Relaxed surfaces of CsLa3Ir3Si10 (Cmcm)

Miller indices refer to the conventional cell with roughly a = 4.3 Å, b = 75.4 Å, c = 4.2 Å. A slab's termination, or an adsorbate's site, needn't be the most stable one. Unless it was free, the lattice is the bulk crystal's, which may come from another functional.

A (010) slab with Cs2Ir2La6Si14 beyond the crystal's formula (8 Cs, 20 Ir, 24 La and 74 Si atoms), relaxed in r2SCAN:
126
Lattice="6.1138 0 0 0.0128 6.1137 0 0 0 90.8086" pbc="T T F"
Cs 5.416 2.249 9.706
Cs 2.366 5.306 9.706
Si 5.423 5.305 11.551
Si 0.719 0.611 12.801
Si 4 3.885 12.801
La 3.828 0.777 13.729
La 0.891 3.72 13.729
Ir 0.82 0.712 15.211
Ir 3.899 3.785 15.211
Si 5.423 5.305 16.239
Si 2.36 2.248 16.266
Si 5.417 2.248 16.261
Si 2.366 5.305 16.261
Si 3.894 0.711 17.753
Si 0.826 3.785 17.753
La 0.829 0.721 18.566
La 3.89 3.776 18.566
Ir 3.886 0.719 20.131
Ir 0.834 3.777 20.131
Si 2.36 2.248 21.142
Si 5.416 2.248 21.146
Si 2.366 5.305 21.146
Si 5.423 5.305 21.144
Si 0.828 0.72 22.494
Si 3.891 3.776 22.494
La 3.884 0.72 23.518
La 0.834 3.776 23.518
Si 0.826 0.719 24.841
Si 3.891 3.778 24.841
Si 2.359 2.249 25.854
Si 5.422 5.306 25.857
La 5.415 2.249 27.183
La 2.365 5.306 27.183
Si 2.358 2.249 28.204
Si 5.421 5.306 28.206
Si 0.827 0.721 29.556
Si 3.882 0.721 29.551
Si 0.833 3.777 29.551
Si 3.889 3.777 29.556
Ir 5.414 2.249 30.569
Ir 2.364 5.306 30.569
La 2.357 2.249 32.135
La 5.421 5.306 32.135
Si 5.414 2.249 32.947
Si 2.364 5.306 32.947
Si 0.825 0.721 34.442
Si 3.883 0.72 34.442
Si 0.833 3.777 34.442
Si 3.889 3.777 34.442
Ir 2.358 2.249 35.488
Ir 5.421 5.305 35.488
La 5.414 2.249 36.977
La 2.364 5.306 36.977
Si 2.357 2.249 37.887
Si 5.421 5.306 37.888
Si 0.826 0.721 39.356
Si 3.882 0.721 39.36
Si 0.832 3.777 39.36
Si 3.888 3.777 39.356
Ir 5.414 2.249 40.245
Ir 2.364 5.306 40.245
Cs 2.356 2.249 42.506
Cs 5.419 5.306 42.505
Cs 5.393 2.239 48.303
Cs 2.342 5.296 48.303
Ir 2.335 2.239 50.564
Ir 5.398 5.296 50.564
Si 0.803 0.711 51.449
Si 3.866 3.768 51.449
Si 3.859 0.711 51.452
Si 0.81 3.768 51.452
Si 5.391 2.239 52.921
Si 2.341 5.296 52.921
La 2.334 2.239 53.831
La 5.398 5.296 53.831
Ir 5.391 2.24 55.321
Ir 2.341 5.297 55.321
Si 0.802 0.711 56.367
Si 3.86 0.711 56.367
Si 0.809 3.768 56.367
Si 3.866 3.768 56.367
Si 2.334 2.24 57.862
Si 5.398 5.296 57.862
La 5.391 2.24 58.674
La 2.341 5.296 58.673
Ir 2.334 2.24 60.24
Ir 5.397 5.296 60.24
Si 0.803 0.711 61.258
Si 3.859 0.711 61.252
Si 0.809 3.769 61.252
Si 3.865 3.769 61.258
Si 5.391 2.24 62.602
Si 2.34 5.296 62.605
La 2.334 2.239 63.626
La 5.397 5.296 63.626
Si 5.39 2.24 64.951
Si 2.339 5.296 64.955
Si 3.859 0.712 65.967
Si 0.807 3.767 65.967
La 0.801 0.712 67.291
La 3.864 3.769 67.291
Si 3.857 0.711 68.315
Si 0.807 3.769 68.315
Si 2.332 2.24 69.663
Si 5.389 2.24 69.664
Si 2.338 5.297 69.667
Si 5.396 5.297 69.663
Ir 0.8 0.712 70.678
Ir 3.864 3.768 70.678
La 3.856 0.71 72.242
La 0.808 3.769 72.242
Si 0.792 0.72 73.056
Si 3.872 3.76 73.056
Si 2.332 2.24 74.548
Si 2.339 5.297 74.542
Si 5.395 5.297 74.548
Si 5.389 2.24 74.57
Ir 3.865 0.72 75.597
Ir 0.799 3.76 75.597
La 0.857 0.654 77.08
La 3.807 3.825 77.08
Si 3.966 0.82 78.008
Si 0.698 3.66 78.008
Si 5.389 2.24 79.258
Cs 2.332 2.239 81.103
Cs 5.395 5.297 81.103

A (010) slab with CsIrLa3Si8 beyond the crystal's formula (6 Cs, 16 Ir, 18 La and 58 Si atoms), relaxed in r2SCAN:
98
Lattice="4.3186 0 0 0 4.3276 0 0 0 130.9288" pbc="T T F"
Cs 0 1.001 9.537
Si 2.159 3.165 11.424
Si 0 3.166 12.713
La 2.159 1.002 13.716
Ir 0 3.167 15.151
Si 0 1.003 16.199
Si 2.159 3.166 16.181
Si 2.159 1.005 17.698
La 0 3.169 18.495
Ir 2.159 1.007 20.073
Si 0 1.005 21.083
Si 2.159 3.171 21.083
Si 0 3.172 22.438
La 2.159 1.012 23.465
Si 0 3.178 24.787
Si 0 1.016 25.801
La 2.159 3.182 27.128
Si 0 1.022 28.152
Si 2.159 1.023 29.509
Si 0 3.189 29.505
Ir 2.159 3.187 30.518
La 0 1.026 32.087
Si 2.159 3.19 32.897
Si 2.159 1.028 34.39
Si 0 3.191 34.39
Ir 0 1.027 35.438
La 2.159 3.192 36.921
Si 0 1.028 37.837
Si 2.159 1.029 39.301
Si 0 3.192 39.297
Ir 2.159 3.192 40.199
Cs 0 1.028 42.455
Cs 2.159 3.245 48.303
Ir 0 1.082 50.56
Si 2.159 1.082 51.462
Si 0 3.246 51.458
Si 2.159 3.246 52.922
La 0 1.082 53.838
Ir 2.159 3.246 55.321
Si 2.159 1.082 56.37
Si 0 3.246 56.369
Si 0 1.082 57.862
La 2.159 3.246 58.673
Ir 0 1.082 60.241
Si 2.159 1.082 61.255
Si 0 3.246 61.25
Si 2.159 3.246 62.606
La 0 1.082 63.631
Si 2.159 3.246 64.958
Si 2.159 1.082 65.971
La 0 3.246 67.298
Si 2.159 1.082 68.322
Si 0 1.082 69.678
Si 2.159 3.246 69.674
Ir 0 3.246 70.688
La 2.159 1.082 72.256
Si 0 3.246 73.067
Si 0 1.082 74.56
Si 2.159 3.246 74.559
Ir 2.159 1.082 75.608
La 0 3.246 77.09
Si 2.159 1.082 78.007
Si 0 1.082 79.471
Si 2.159 3.246 79.467
Ir 0 3.246 80.368
Cs 2.159 1.082 82.625
Cs 0 3.292 88.473
Ir 2.159 1.13 90.73
Si 0 1.13 91.632
Si 2.159 3.294 91.628
Si 0 3.295 93.092
La 2.159 1.132 94.008
Ir 0 3.297 95.491
Si 0 1.133 96.539
Si 2.159 3.296 96.539
Si 2.159 1.135 98.032
La 0 3.299 98.842
Ir 2.159 1.139 100.411
Si 0 1.136 101.424
Si 2.159 3.303 101.42
Si 0 3.304 102.776
La 2.159 1.145 103.801
Si 0 3.312 105.127
Si 0 1.15 106.141
La 2.159 3.317 107.464
Si 0 1.158 108.491
Si 2.159 1.159 109.846
Si 0 3.327 109.845
Ir 2.159 3.323 110.855
La 0 1.163 112.434
Si 2.159 3.327 113.23
Si 2.159 1.166 114.748
Si 0 3.329 114.73
Ir 0 1.165 115.777
La 2.159 3.331 117.213
Si 0 1.167 118.215
Si 2.159 1.167 119.504
Cs 0 3.332 121.392

A (010) slab (2 Cs, 6 Ir, 6 La and 20 Si atoms), relaxed in r2SCAN:
34
Lattice="4.3186 0 0 0 4.3276 0 0 0 50.6884" pbc="T T F"
Cs 0 3.246 8.203
Ir 2.159 1.082 10.428
Si 0 1.082 11.334
Si 2.159 3.246 11.331
Si 0 3.246 12.795
La 2.159 1.082 13.708
Ir 0 3.246 15.195
Si 0 1.082 16.243
Si 2.159 3.246 16.243
Si 2.159 1.082 17.74
La 0 3.246 18.549
Ir 2.159 1.082 20.119
Si 0 1.082 21.132
Si 2.159 3.246 21.128
Si 0 3.246 22.484
La 2.159 1.082 23.509
Si 0 3.246 24.837
Si 0 1.082 25.851
La 2.159 3.246 27.179
Si 0 1.082 28.204
Si 2.159 1.082 29.56
Si 0 3.246 29.556
Ir 2.159 3.246 30.569
La 0 1.082 32.14
Si 2.159 3.246 32.948
Si 2.159 1.082 34.446
Si 0 3.246 34.445
Ir 0 1.082 35.493
La 2.159 3.246 36.98
Si 0 1.082 37.893
Si 2.159 1.082 39.357
Si 0 3.246 39.354
Ir 2.159 3.246 40.26
Cs 0 1.082 42.486

A (010) slab with Cs2Ir2La6Si16 beyond the crystal's formula (8 Cs, 20 Ir, 24 La and 76 Si atoms), relaxed in r2SCAN:
128
Lattice="6.1138 0 0 0.0128 6.1137 0 0 0 90.8086" pbc="T T F"
Cs 0.791 2.163 8.268
Cs 3.849 5.271 9.767
Si 2.551 2.164 11.421
Si 5.143 2.161 11.42
Si 0.788 0.879 12.712
Si 3.848 3.617 12.863
La 0.792 3.826 13.598
La 3.844 0.663 13.86
Ir 0.787 0.705 15.167
Ir 3.85 3.755 15.234
Si 2.278 2.251 16.232
Si 5.416 2.252 16.232
Si 2.278 5.256 16.252
Si 5.425 5.257 16.251
Si 3.844 0.717 17.727
Si 0.793 3.746 17.748
La 0.787 0.699 18.55
La 3.85 3.767 18.552
Ir 3.844 0.703 20.108
Ir 0.793 3.755 20.12
Si 2.321 2.229 21.128
Si 5.373 2.229 21.131
Si 2.326 5.289 21.127
Si 5.38 5.289 21.124
Si 0.786 0.7 22.477
Si 3.85 3.757 22.478
La 3.841 0.698 23.502
La 0.794 3.757 23.5
Si 0.785 0.7 24.825
Si 3.849 3.755 24.825
Si 2.317 2.228 25.84
Si 5.381 5.284 25.838
La 5.374 2.228 27.166
La 2.324 5.285 27.167
Si 2.318 2.228 28.189
Si 5.381 5.285 28.189
Si 0.786 0.7 29.54
Si 3.843 0.699 29.535
Si 0.792 3.756 29.535
Si 3.849 3.757 29.54
Ir 5.374 2.228 30.552
Ir 2.324 5.285 30.552
La 2.318 2.228 32.119
La 5.381 5.285 32.119
Si 5.374 2.228 32.93
Si 2.324 5.285 32.93
Si 0.786 0.699 34.426
Si 3.843 0.699 34.426
Si 0.792 3.756 34.426
Si 3.849 3.756 34.426
Ir 2.318 2.228 35.472
Ir 5.381 5.285 35.472
La 5.374 2.228 36.962
La 2.324 5.285 36.962
Si 2.318 2.228 37.871
Si 5.381 5.285 37.871
Si 0.786 0.7 39.341
Si 3.843 0.7 39.344
Si 0.792 3.757 39.344
Si 3.849 3.757 39.341
Ir 5.375 2.228 40.229
Ir 2.324 5.285 40.229
Cs 2.317 2.229 42.49
Cs 5.381 5.286 42.489
Cs 5.334 2.356 48.319
Cs 2.284 5.413 48.319
Ir 2.277 2.357 50.579
Ir 5.341 5.414 50.579
Si 0.746 0.829 51.464
Si 3.803 0.829 51.468
Si 0.752 3.886 51.468
Si 3.809 3.886 51.464
Si 5.334 2.357 52.937
Si 2.284 5.414 52.937
La 2.277 2.357 53.847
La 5.341 5.414 53.847
Ir 5.334 2.358 55.337
Ir 2.284 5.414 55.337
Si 0.746 0.829 56.383
Si 3.803 0.829 56.383
Si 0.752 3.886 56.383
Si 3.809 3.886 56.383
Si 2.277 2.358 57.878
Si 5.341 5.414 57.879
La 5.334 2.357 58.69
La 2.284 5.414 58.689
Ir 2.277 2.357 60.256
Ir 5.341 5.414 60.257
Si 0.746 0.829 61.274
Si 3.802 0.829 61.269
Si 0.752 3.886 61.269
Si 3.809 3.886 61.274
Si 5.334 2.357 62.62
Si 2.284 5.414 62.619
La 2.278 2.357 63.642
La 5.341 5.414 63.642
Si 5.334 2.358 64.97
Si 2.284 5.414 64.969
Si 3.803 0.828 65.984
Si 0.752 3.887 65.984
La 0.747 0.83 67.307
La 3.808 3.885 67.309
Si 3.802 0.828 68.331
Si 0.751 3.886 68.331
Si 2.276 2.353 69.682
Si 5.335 2.353 69.685
Si 2.28 5.414 69.68
Si 5.342 5.414 69.678
Ir 0.745 0.826 70.701
Ir 3.808 3.887 70.688
La 3.801 0.829 72.258
La 0.752 3.875 72.257
Si 0.744 0.811 73.081
Si 3.808 3.896 73.061
Si 2.323 2.386 74.557
Si 5.29 2.385 74.558
Si 2.323 5.391 74.576
Si 5.299 5.39 74.576
Ir 3.802 0.823 75.642
Ir 0.752 3.888 75.575
La 0.745 0.866 76.949
La 3.809 3.816 77.211
Si 0.753 4.026 77.945
Si 3.801 0.649 78.096
Si 2.05 5.478 79.388
Si 5.573 5.481 79.389
Cs 0.752 2.371 81.042
Cs 3.81 5.479 82.54

A (010) slab with Cs4 beyond the crystal's formula (8 Cs, 12 Ir, 12 La and 40 Si atoms), relaxed in r2SCAN:
72
Lattice="4.3276 0 0 0 8.6371 0 0 0 62.312" pbc="T T F"
Cs 1.127 4.371 6.759
Cs 3.266 0.052 9.183
Cs 1.088 2.174 13.995
Cs 1.083 6.46 13.991
Ir 3.248 4.317 16.258
Ir 3.248 8.635 16.253
Si 3.251 2.156 17.149
Si 3.248 6.477 17.149
Si 1.084 8.635 17.148
Si 1.084 4.316 17.154
Si 1.083 2.157 18.614
Si 1.083 6.477 18.614
La 3.247 4.317 19.529
La 3.247 8.636 19.526
Ir 1.083 2.158 21.013
Ir 1.083 6.476 21.013
Si 3.247 2.157 22.06
Si 1.083 4.317 22.063
Si 3.247 6.477 22.06
Si 1.083 8.636 22.062
Si 3.246 4.317 23.555
Si 3.246 8.636 23.555
La 1.082 2.159 24.364
La 1.082 6.475 24.364
Ir 3.246 4.317 25.933
Ir 3.246 8.636 25.933
Si 3.246 2.158 26.945
Si 1.082 4.317 26.942
Si 3.246 6.476 26.945
Si 1.082 8.635 26.942
Si 1.082 2.158 28.3
Si 1.082 6.476 28.3
La 3.246 4.317 29.321
La 3.246 8.636 29.321
Si 1.082 2.158 30.65
Si 1.082 6.477 30.65
Si 3.246 2.158 31.662
Si 3.246 6.476 31.662
La 1.082 4.317 32.991
La 1.082 8.636 32.991
Si 3.246 2.158 34.012
Si 3.246 6.477 34.013
Si 1.082 2.158 35.367
Si 3.246 4.318 35.37
Si 1.082 6.477 35.367
Si 3.246 8.636 35.37
Ir 1.082 4.317 36.379
Ir 1.082 8.636 36.379
La 3.245 2.159 37.947
La 3.245 6.476 37.948
Si 1.082 4.317 38.758
Si 1.082 8.636 38.757
Si 3.245 4.318 40.249
Si 3.245 8.636 40.25
Si 1.081 2.157 40.252
Si 1.081 6.478 40.252
Ir 3.245 2.158 41.299
Ir 3.245 6.477 41.299
La 1.081 4.318 42.783
La 1.081 8.636 42.786
Si 3.245 2.158 43.698
Si 3.245 6.478 43.698
Si 3.244 -0.001 45.165
Si 1.082 2.157 45.163
Si 3.244 4.319 45.159
Si 1.075 6.478 45.163
Ir 1.08 4.318 46.054
Ir 1.08 8.636 46.059
Cs 3.249 2.175 48.319
Cs 3.236 6.461 48.319
Cs 1.055 8.63 53.126
Cs 3.195 4.311 55.551

A (010) slab with Cs4 beyond the crystal's formula (6 Cs, 6 Ir, 6 La and 20 Si atoms), relaxed in r2SCAN:
38
Lattice="4.3186 0 0 0 4.3276 0 0 0 66.8249" pbc="T T F"
Cs 2.159 3.246 6.297
Cs 0 1.082 10.969
Cs 2.159 3.246 16.222
Ir 0 1.082 18.511
Si 2.159 1.082 19.408
Si 0 3.246 19.404
Si 2.159 3.246 20.871
La 0 1.082 21.784
Ir 2.159 3.246 23.27
Si 2.159 1.082 24.319
Si 0 3.246 24.318
Si 0 1.082 25.811
La 2.159 3.246 26.621
Ir 0 1.082 28.19
Si 2.159 1.082 29.203
Si 0 3.246 29.199
Si 2.159 3.246 30.555
La 0 1.082 31.579
Si 2.159 3.246 32.906
Si 2.159 1.082 33.919
La 0 3.246 35.246
Si 2.159 1.082 36.27
Si 0 1.082 37.626
Si 2.159 3.246 37.622
Ir 0 3.246 38.635
La 2.159 1.082 40.204
Si 0 3.246 41.014
Si 0 1.082 42.507
Si 2.159 3.246 42.506
Ir 2.159 1.082 43.555
La 0 3.246 45.041
Si 2.159 1.082 45.953
Si 0 1.082 47.421
Si 2.159 3.246 47.417
Ir 0 3.246 48.314
Cs 2.159 1.082 50.603
Cs 0 3.246 55.856
Cs 2.159 1.082 60.528
